Relaxed structures: I-42m Cu2ZnGeS4(001) on Pca21 ZrO2(100)

1 cell of Cu2ZnGeS4(001) on 1 of ZrO2(100), with [100] along [010]; the film is strained by −3.4% and −3.8% in the plane and +4.5% along its normal. The learned potential PET-MAD placed the film on the substrate, for up to three pairs of terminations. DFT then relaxed up to 6 Å on each side of the interface, with the rest of the substrate held and the rest of the film rigid, and the same atoms of each slab alone.

The strained slab of I-42m Cu2ZnGeS4(001) alone (10 Cu, 5 Ge, 20 S and 5 Zn atoms), relaxed in r2SCAN+rVV10:
40
Lattice="5.0641 0 0 0 5.0854 0 0 0 40.32" pbc="T T F"
Cu 1.318 4.934 7.364
S 2.829 1.244 7.682
S 4.874 3.535 7.683
Zn 1.319 2.388 9.062
Ge 3.85 4.931 9.123
S 0.042 1.082 10.505
S 2.595 3.694 10.504
Cu 3.85 2.388 11.858
Cu 1.319 4.93 11.882
S 2.547 1.151 13.239
S 0.084 3.629 13.239
Ge 1.31 2.385 14.633
Zn 3.842 4.926 14.631
S 0.075 1.148 16.027
S 2.545 3.622 16.028
Cu 3.848 2.39 17.397
Cu 1.315 4.935 17.395
S 2.616 1.087 18.766
S 0.015 3.694 18.766
Zn 1.31 2.384 20.158
Ge 3.842 4.927 20.16
S 0.013 1.079 21.555
S 2.607 3.69 21.554
Cu 3.847 2.392 22.922
Cu 1.316 4.933 22.924
S 2.547 1.151 24.294
S 0.084 3.629 24.293
Ge 1.31 2.385 25.688
Zn 3.842 4.926 25.686
S 0.075 1.148 27.081
S 2.545 3.622 27.083
Cu 1.315 4.936 28.44
Cu 3.851 2.393 28.474
S 2.597 1.081 29.814
S 0.041 3.697 29.814
Ge 3.848 4.928 31.203
Zn 1.316 2.386 31.258
S 4.879 1.235 32.626
S 2.825 3.533 32.628
Cu 1.312 4.917 32.957
